Relaxed structures: Si0.09375Ge0.90625/Si0.4375Ge0.5625 on Si0.375Ge0.625(001)

Each layer is strained to the substrate's lattice, and an alloy is one quasirandom cell.

A superlattice of the two layers (Ge69Si27), relaxed in r2SCAN:
96
Lattice="7.8743 0 0 0 7.8743 0 0 0 33.6077" pbc="T T T"
Si 0.021 0 0.713
Ge 3.915 0.021 0.729
Ge 3.949 3.918 0.684
Ge 7.864 3.938 0.679
Si 1.939 0 2.088
Ge 5.936 0.026 2.113
Ge 1.967 3.939 2.095
Ge 5.908 3.912 2.13
Ge 1.962 1.941 3.495
Si 5.911 1.965 3.521
Ge 1.964 5.935 3.497
Ge 5.909 5.91 3.525
Ge 3.96 1.962 4.91
Ge 7.851 1.966 4.918
Ge 0.005 5.909 4.943
Ge 3.932 5.913 4.937
Ge 3.94 0.006 6.361
Ge 7.871 0.005 6.362
Ge 0 3.932 6.358
Ge 3.937 3.932 6.357
Ge 1.969 0.006 7.785
Ge 5.906 0.001 7.79
Ge 1.964 3.932 7.791
Ge 5.91 3.937 7.797
Ge 1.964 1.965 9.219
Ge 5.91 1.961 9.225
Ge 1.964 5.91 9.217
Ge 5.911 5.914 9.225
Ge 3.933 1.965 10.639
Ge 3.937 5.909 10.645
Ge 0.005 1.938 10.661
Ge 0.001 5.936 10.667
Si 0.021 0.004 12.076
Ge 3.914 0.005 12.078
Ge 3.941 3.932 12.064
Ge 7.87 3.932 12.059
Si 1.941 0.002 13.443
Ge 5.933 0.028 13.466
Ge 1.964 3.936 13.481
Ge 5.909 3.908 13.499
Ge 1.962 1.927 14.868
Si 5.91 1.958 14.884
Ge 1.957 5.948 14.861
Ge 5.913 5.916 14.88
Ge 7.846 1.932 16.29
Ge 3.962 1.954 16.275
Ge 0 5.939 16.313
Ge 3.934 5.922 16.284
Si 7.846 0.003 17.716
Ge 0.001 3.93 17.688
Ge 3.934 3.94 17.697
Ge 3.966 7.872 17.729
Ge 1.959 3.951 19.127
Ge 5.914 3.958 19.122
Ge 1.936 7.861 19.097
Si 5.937 7.856 19.094
Ge 5.914 1.929 20.505
Ge 1.961 1.959 20.54
Si 1.935 5.916 20.493
Si 5.941 5.944 20.469
Ge 3.944 5.919 21.818
Si 7.869 5.939 21.842
Si 7.866 1.937 21.904
Si 3.946 1.956 21.88
Ge 3.968 3.923 23.242
Ge 7.844 3.953 23.211
Si 7.873 7.859 23.239
Ge 3.937 0.014 23.269
Ge 1.955 3.959 24.634
Si 5.92 3.959 24.631
Si 1.935 7.851 24.607
Si 5.938 7.851 24.605
Si 5.915 5.913 25.95
Ge 1.93 1.928 26.011
Ge 5.945 1.96 25.979
Si 1.96 5.942 25.98
Ge 3.946 5.92 27.326
Si 7.864 1.934 27.414
Ge 3.947 1.957 27.39
Ge 7.865 5.939 27.354
Ge 7.873 3.922 28.747
Si 7.844 0.011 28.774
Ge 3.939 3.957 28.779
Ge 3.97 7.856 28.806
Ge 1.954 3.964 30.194
Ge 5.921 3.962 30.2
Ge 1.932 7.848 30.162
Si 5.943 7.851 30.17
Ge 5.917 1.928 31.578
Ge 1.96 1.958 31.591
Si 1.928 5.917 31.576
Si 5.95 5.945 31.556
Si 3.939 1.952 32.936
Ge 3.944 5.924 32.891
Si 7.871 5.941 32.937
Si 0.001 1.935 32.968
